Relaxed structures: R-3 Zn2SiO4(21-31) on R-3m Bi2GeTe4(0001)

1 cell of Zn2SiO4(21-31) on 8 of Bi2GeTe4(0001), with [1-10-1] along [1-210]; the film is strained by +3.7% and −1.2% in the plane and −1.6% along its normal. The learned potential PET-MAD placed the film on the substrate, for up to three pairs of terminations. DFT then relaxed up to 6 Å on each side of the interface, with the rest of the substrate held and the rest of the film rigid, and the same atoms of each slab alone.

The interface (32 Bi, 16 Ge, 120 O, 30 Si, 64 Te and 60 Zn atoms), relaxed in r2SCAN+rVV10:
322
Lattice="8.6652 0 0 0 15.0085 0 0 0 60.48" pbc="T T F"
Te 2.169 1.252 6.987
Te 6.502 1.252 6.987
Te 0.003 5.005 6.987
Te 4.336 5.005 6.987
Te 2.169 8.757 6.987
Te 6.502 8.757 6.987
Te 0.003 12.509 6.987
Te 4.336 12.509 6.987
Bi 0.006 0.001 8.729
Bi 4.338 0.001 8.729
Bi 2.172 3.754 8.729
Bi 6.504 3.754 8.729
Bi 0.006 7.506 8.729
Bi 4.338 7.506 8.729
Bi 2.172 11.258 8.729
Bi 6.504 11.258 8.729
Te 0.002 2.503 10.837
Te 4.335 2.503 10.837
Te 2.168 6.255 10.837
Te 6.501 6.255 10.837
Te 0.002 10.007 10.837
Te 4.335 10.007 10.837
Te 2.168 13.759 10.837
Te 6.501 13.759 10.837
Ge 2.166 1.251 12.474
Ge 6.499 1.251 12.474
Ge 0 5.003 12.474
Ge 4.333 5.003 12.474
Ge 2.166 8.755 12.474
Ge 6.499 8.755 12.474
Ge 0 12.507 12.474
Ge 4.333 12.507 12.474
Te 0 0 14.121
Te 4.333 0 14.121
Te 2.166 3.752 14.121
Te 6.499 3.752 14.121
Te 0 7.504 14.121
Te 4.333 7.504 14.121
Te 2.166 11.256 14.121
Te 6.499 11.256 14.121
Bi 0 2.501 16.214
Bi 4.333 2.501 16.214
Bi 2.166 6.254 16.214
Bi 6.499 6.254 16.214
Bi 0 10.006 16.214
Bi 4.333 10.006 16.214
Bi 2.166 13.758 16.214
Bi 6.499 13.758 16.214
Te 2.166 1.251 17.96
Te 6.499 1.251 17.96
Te 0 5.003 17.96
Te 4.333 5.003 17.96
Te 2.166 8.755 17.96
Te 6.499 8.755 17.96
Te 0 12.507 17.96
Te 4.333 12.507 17.96
Te 0 0 21.081
Te 4.333 0 21.081
Te 2.166 3.752 21.081
Te 6.499 3.752 21.081
Te 0 7.504 21.081
Te 4.333 7.504 21.081
Te 2.166 11.256 21.081
Te 6.499 11.256 21.081
Bi 0 2.501 22.827
Bi 4.333 2.501 22.827
Bi 2.166 6.254 22.827
Bi 6.499 6.254 22.827
Bi 0 10.006 22.827
Bi 4.333 10.006 22.827
Bi 2.166 13.758 22.827
Bi 6.499 13.758 22.827
Te 2.166 1.251 24.92
Te 6.499 1.251 24.92
Te 0 5.003 24.92
Te 4.333 5.003 24.92
Te 2.166 8.755 24.92
Te 6.499 8.755 24.92
Te 0 12.507 24.92
Te 4.333 12.507 24.92
Ge 0 0 26.567
Ge 4.333 0 26.567
Ge 2.166 3.752 26.567
Ge 6.499 3.752 26.567
Ge 0 7.504 26.567
Ge 4.333 7.504 26.567
Ge 2.166 11.256 26.567
Ge 6.499 11.256 26.567
Te 0.011 10.007 28.137
Te 4.324 10.011 28.15
Te 2.171 6.221 28.24
Te 6.519 6.198 28.191
Te 2.189 13.764 28.184
Te 6.487 13.792 28.245
Te 4.335 2.548 28.326
Te 8.635 2.468 28.301
Bi 4.382 4.934 30.288
Bi 8.588 5.114 30.307
Bi 2.119 8.829 30.347
Bi 6.488 8.803 30.263
Bi 4.305 12.377 30.32
Bi 0.048 12.492 30.275
Bi 6.524 1.132 30.366
Bi 2.105 1.183 30.37
Te 2.184 3.753 31.946
Te 6.572 11.205 31.967
Te 6.513 3.746 32.118
Te 8.623 7.583 32.065
Te 4.333 7.729 32.113
Te 2.144 11.246 32.115
Te 4.279 14.863 32.105
Te 8.659 14.907 32.115
Zn 4.765 9.615 34.006
O 3.91 5.633 34.123
O 1.44 1.362 34.341
Zn 2.673 2.806 34.407
O 4.597 11.416 34.353
Zn 5.68 5.13 34.458
O 7.133 12.223 34.466
O 6.888 6.568 34.587
O 1.621 6.791 34.643
O 4.405 1.89 34.889
O 1.736 11.974 34.881
Zn 3.959 14.962 34.921
Zn 0.114 12.887 35.004
Si 2.755 5.808 35.242
Si 5.722 12.161 35.252
Zn 0.904 8.27 35.421
O 5.214 8.506 35.472
O 2.227 4.28 35.561
O 5.269 13.719 35.6
Si 6.586 7.631 35.739
O 8.502 14.66 35.743
Si 1.117 0.684 35.773
O 7.804 8.746 35.854
O 5.637 3.967 36.023
O 2.167 9.596 36.116
O 2.47 14.815 36.121
Si 5.04 2.477 36.291
Si 1.876 11.217 36.298
Zn 6.699 14.687 36.551
O 3.266 6.491 36.675
Zn 3.675 8.387 36.688
O 5.964 11.329 36.654
O 6.267 1.549 36.854
O 0.823 1.837 36.899
Zn 7.536 10.283 37.045
O 0.395 11.501 37.022
Zn 2.064 3.295 37.24
O 6.431 6.915 37.207
O 2.982 11.88 37.3
O 3.841 2.471 37.4
Zn 6.126 5.033 37.575
Zn 2.886 13.781 37.71
Zn 7.826 2.227 37.846
Zn 4.599 11.071 38.01
O 6.896 13.727 38.239
O 7.692 4.122 38.316
O 4.294 9.18 38.331
Zn 8.598 12.801 38.429
O 1.615 4.662 38.523
Zn 3.133 5.868 38.537
O 1.253 14.202 38.723
O 4.413 14.547 38.657
O 4.753 4.87 38.933
Zn 7.008 7.639 38.911
O 7.61 9.506 38.862
Zn 3.969 1.393 39.021
Si 0.163 4.82 39.258
Si 5.654 13.684 39.302
O 8.224 1.199 39.461
O 8.472 6.405 39.506
O 5.167 12.148 39.526
O 2.858 7.402 39.741
Si 0.941 0.389 39.788
O 2.182 1.464 39.841
Si 4.099 8.477 39.797
O 5.231 2.459 40.083
O 5.483 7.67 40.127
O 8.54 11.727 40.057
Si 4.878 4.046 40.335
Si 8.043 10.192 40.286
Zn 1.072 7.455 40.586
Zn 6.692 1.23 40.668
O 0.32 4.004 40.661
O 6.099 14.373 40.715
O 0.602 9.315 40.948
O 3.782 9.664 40.866
Zn 1.942 2.986 41.053
O 3.435 4.23 41.088
Zn 5.087 11.086 41.17
O 0.755 14.682 41.25
O 6.031 4.732 41.267
O 6.797 10.168 41.344
Zn 0.426 12.795 41.585
Zn 5.881 6.622 41.719
Zn 2.154 10.02 41.892
Zn 7.607 3.844 42.024
O 1.237 6.474 42.265
O 1.999 11.907 42.349
O 7.28 1.957 42.358
Zn 2.946 5.555 42.438
O 4.595 12.413 42.517
Zn 6.092 13.651 42.557
O 4.25 6.977 42.742
O 7.431 7.328 42.664
Zn 1.341 0.4 42.941
O 1.94 2.263 42.895
Zn 6.96 9.187 43.023
O 7.718 12.639 42.951
Si 8.656 6.448 43.324
Si 3.155 12.594 43.276
O 2.552 8.975 43.485
O 2.799 14.181 43.531
O 8.159 4.914 43.551
O 5.851 0.169 43.766
Si 7.092 1.243 43.821
Si 3.934 8.164 43.812
O 5.174 9.24 43.866
O 2.868 4.493 44.082
O 8.224 10.234 44.108
O 8.476 0.437 44.152
Si 2.37 2.959 44.311
Si 7.871 11.822 44.36
Zn 4.065 0.222 44.611
O 0.427 7.14 44.74
Zn 1.02 9.005 44.693
O 3.313 11.78 44.686
O 6.774 2.431 44.891
O 3.595 2.082 44.973
Zn 4.935 10.762 45.078
O 6.428 12.005 45.113
Zn 8.079 3.853 45.195
O 3.748 7.449 45.275
O 0.359 12.507 45.291
O 1.124 2.935 45.369
Zn 3.419 5.562 45.61
Zn 0.208 14.397 45.744
Zn 5.147 2.786 45.917
Zn 1.934 11.62 46.049
O 4.23 14.249 46.29
O 4.992 4.674 46.374
O 1.607 9.733 46.383
O 7.588 5.18 46.542
Zn 5.939 13.33 46.463
Zn 0.419 6.418 46.582
O 1.759 0.095 46.689
O 7.243 14.752 46.767
O 4.932 10.038 46.92
Zn 1.288 1.954 47.048
O 2.045 5.406 46.976
Zn 4.333 8.176 46.966
Si 6.148 5.361 47.301
Si 2.984 14.223 47.349
O 5.545 1.741 47.51
O 5.792 6.947 47.556
O 2.487 12.69 47.576
Si 6.927 0.931 47.837
O 0.179 7.944 47.791
Si 1.42 9.019 47.846
O 8.167 2.006 47.891
O 2.552 3.001 48.133
O 5.86 12.269 48.107
O 2.803 8.213 48.177
Si 5.363 10.735 48.336
Si 2.199 4.589 48.385
Zn 7.056 8.016 48.627
Zn 4.009 1.749 48.722
O 6.258 4.522 48.69
O 3.437 14.887 48.784
O 1.121 10.229 48.891
O 6.619 9.878 48.968
Zn 7.889 3.565 49.082
O 0.725 4.764 49.05
Zn 2.434 11.626 49.202
O 6.751 0.242 49.316
O 3.326 5.281 49.321
O 4.136 10.699 49.421
Zn 6.409 13.344 49.648
Zn 3.177 7.169 49.783
Zn 8.158 10.676 49.882
Zn 4.87 4.338 50.03
O 7.184 6.908 50.237
O 8.076 12.579 50.264
O 4.625 2.454 50.417
Zn 0.329 6.143 50.35
O 1.99 12.959 50.552
Zn 3.543 14.095 50.641
O 1.526 7.622 50.689
O 4.753 7.85 50.714
Zn 7.506 1.144 50.871
O 7.759 3.062 50.994
Zn 4.165 9.674 51.11
O 5.164 13.118 51.155
Si 5.941 6.895 51.311
Si 0.522 13.231 51.28
O 8.541 9.625 51.462
O 0.244 14.866 51.454
O 5.342 5.411 51.563
O 3.341 0.646 51.866
Si 4.54 1.78 51.909
O 0.656 5.078 51.933
Si 1.158 8.669 51.891
O 2.442 9.686 52.044
O 5.613 10.556 52.111
O 5.989 0.995 52.163
Zn 1.549 1.105 52.274
Si 8.524 3.717 52.334
Zn 6.997 9.302 52.483
Si 5.191 12.096 52.525
O 6.54 7.448 52.73
O 0.573 12.513 52.703
Zn 2.097 11.471 52.771
Zn 6.282 14.414 52.942
O 0.674 2.52 53.006
O 4.347 2.885 53.038
Zn 5.67 4.149 53.019
Zn 8.303 6.347 53.153
O 0.665 7.924 53.231
O 3.748 12.161 53.167
O 7.462 4.444 53.416
O 6.327 12.738 53.49

The strained slab of R-3 Zn2SiO4(21-31) alone (120 O, 30 Si and 60 Zn atoms), relaxed in r2SCAN+rVV10:
210
Lattice="8.6652 0 0 0 15.0085 0 0 0 33.6" pbc="T T F"
O 4.685 11.677 7.136
O 3.564 4.965 7.207
O 1.691 1.502 7.386
Zn 2.739 3.066 7.479
O 7.266 12.269 7.47
Zn 5.363 5.249 7.592
O 6.685 6.518 7.58
O 1.682 6.891 7.607
Zn 4.743 9.996 7.667
O 4.486 1.958 7.888
O 1.77 11.894 7.904
Zn 0.259 12.956 7.857
Zn 4.02 0.111 8.124
Si 5.819 12.322 8.107
Si 2.501 5.697 8.282
Zn 0.805 8.311 8.328
O 5.041 8.413 8.449
O 5.389 13.859 8.527
O 8.574 14.743 8.567
Si 1.198 0.747 8.72
O 1.7 4.34 8.688
Si 6.484 7.622 8.71
O 7.684 8.757 8.753
O 5.676 4 9.059
O 2.473 14.785 9.142
O 2.112 9.549 9.154
Si 5.082 2.513 9.308
Si 1.827 11.183 9.33
O 5.854 11.287 9.464
Zn 6.855 14.747 9.498
O 3.268 6.351 9.62
Zn 3.519 8.267 9.745
O 6.272 1.562 9.909
O 0.838 1.787 9.931
Zn 7.477 10.317 9.976
O 0.364 11.453 10.065
O 6.395 6.951 10.202
Zn 2.028 3.272 10.266
O 2.94 11.834 10.345
O 3.836 2.502 10.377
Zn 6.172 5.061 10.589
Zn 2.858 13.739 10.726
Zn 7.851 2.244 10.835
Zn 4.604 11.07 10.972
O 6.88 13.717 11.187
O 7.72 4.13 11.298
O 4.278 9.16 11.296
Zn 8.579 12.791 11.414
Zn 3.151 5.838 11.538
O 1.649 4.647 11.575
O 4.395 14.539 11.644
O 1.233 14.184 11.717
O 7.589 9.525 11.829
O 4.776 4.876 11.922
Zn 7.012 7.658 11.898
Zn 3.967 1.393 11.987
Si 0.178 4.822 12.25
Si 5.651 13.686 12.272
O 8.222 1.194 12.44
O 8.469 6.4 12.486
O 5.164 12.143 12.506
O 2.856 7.397 12.721
Si 0.939 0.384 12.768
O 2.179 1.459 12.821
Si 4.097 8.472 12.776
O 8.537 11.722 13.037
O 5.229 2.454 13.063
O 5.481 7.666 13.107
Si 4.876 4.042 13.315
Si 8.04 10.188 13.266
Zn 6.69 1.225 13.648
O 0.318 3.999 13.641
Zn 1.07 7.45 13.566
O 6.097 14.368 13.695
O 3.779 9.659 13.846
O 0.6 9.31 13.928
Zn 1.94 2.982 14.033
O 3.433 4.225 14.068
O 6.029 4.727 14.246
Zn 5.084 11.081 14.15
O 0.753 14.677 14.23
O 6.794 10.164 14.324
Zn 0.424 12.79 14.565
Zn 5.878 6.617 14.699
Zn 2.151 10.015 14.872
Zn 7.604 3.84 15.004
O 1.234 6.469 15.245
O 7.277 1.952 15.338
O 1.997 11.903 15.329
Zn 2.944 5.55 15.418
O 4.592 12.409 15.497
Zn 6.089 13.646 15.537
O 7.429 7.323 15.644
O 4.248 6.972 15.723
Zn 1.338 0.396 15.921
O 1.937 2.258 15.875
O 7.715 12.635 15.931
Zn 6.958 9.182 16.003
Si 8.654 6.443 16.304
Si 3.153 12.59 16.256
O 8.157 4.91 16.531
O 2.55 8.97 16.465
O 2.796 14.176 16.511
O 5.848 0.164 16.746
Si 7.09 1.239 16.801
Si 3.932 8.159 16.792
O 5.172 9.235 16.846
O 8.473 0.433 17.132
O 2.865 4.489 17.062
O 8.222 10.229 17.088
Si 2.368 2.955 17.291
Si 7.869 11.817 17.34
Zn 4.062 0.217 17.59
O 0.424 7.135 17.72
Zn 1.017 9.001 17.673
O 3.31 11.775 17.666
O 6.772 2.426 17.871
O 3.593 2.077 17.953
Zn 4.933 10.757 18.058
O 6.425 12.001 18.093
Zn 8.077 3.848 18.175
O 1.122 2.93 18.349
O 3.746 7.444 18.255
O 0.356 12.503 18.271
Zn 3.417 5.557 18.59
Zn 0.206 14.392 18.724
Zn 5.144 2.782 18.897
Zn 1.932 11.615 19.029
O 4.227 14.244 19.27
O 4.989 4.67 19.354
O 1.605 9.728 19.363
Zn 5.936 13.325 19.443
O 7.585 5.176 19.522
Zn 0.417 6.413 19.562
O 1.757 0.09 19.669
O 7.241 14.748 19.747
Zn 4.331 8.171 19.946
O 4.93 10.033 19.899
Zn 1.285 1.949 20.027
O 2.043 5.402 19.956
Si 6.145 5.356 20.281
Si 2.981 14.219 20.328
O 5.542 1.737 20.49
O 5.789 6.943 20.536
O 2.485 12.685 20.556
Si 6.924 0.926 20.817
O 0.176 7.94 20.771
Si 1.417 9.014 20.826
O 8.165 2.002 20.871
O 2.549 2.996 21.113
O 5.858 12.264 21.087
O 2.801 8.208 21.157
Si 5.36 10.73 21.316
Si 2.196 4.584 21.365
Zn 7.053 8.011 21.607
Zn 4.007 1.744 21.701
O 6.255 4.517 21.67
O 3.434 14.882 21.764
O 6.616 9.874 21.948
O 1.118 10.224 21.871
O 0.722 4.759 22.03
Zn 7.887 3.56 22.061
Zn 2.432 11.621 22.182
O 6.748 0.238 22.296
O 3.323 5.277 22.301
O 4.133 10.695 22.401
Zn 6.407 13.34 22.628
Zn 3.175 7.164 22.763
Zn 8.155 10.671 22.861
Zn 4.867 4.333 23.01
O 7.181 6.903 23.217
O 8.074 12.575 23.244
Zn 0.327 6.138 23.33
O 4.622 2.45 23.397
O 1.988 12.954 23.532
Zn 3.541 14.09 23.621
O 1.524 7.617 23.669
O 4.75 7.845 23.694
Zn 7.504 1.139 23.851
O 7.756 3.058 23.974
Zn 4.162 9.669 24.09
O 5.162 13.114 24.135
Si 5.938 6.89 24.291
Si 0.52 13.226 24.259
O 8.539 9.62 24.442
O 0.241 14.861 24.433
O 5.339 5.406 24.543
O 3.338 0.641 24.846
Si 4.538 1.775 24.889
O 0.653 5.073 24.913
Si 1.156 8.665 24.871
O 2.44 9.682 25.024
O 5.986 0.991 25.143
O 5.611 10.551 25.091
Zn 1.547 1.1 25.254
Si 8.521 3.712 25.314
Zn 6.995 9.297 25.463
Si 5.188 12.091 25.505
O 6.537 7.443 25.71
O 0.57 12.508 25.683
Zn 2.095 11.466 25.751
Zn 6.28 14.41 25.922
O 0.671 2.516 25.986
O 4.344 2.88 26.018
Zn 5.668 4.145 25.998
Zn 8.3 6.342 26.133
O 3.745 12.156 26.147
O 0.663 7.92 26.211
O 7.46 4.439 26.396
O 6.324 12.734 26.47
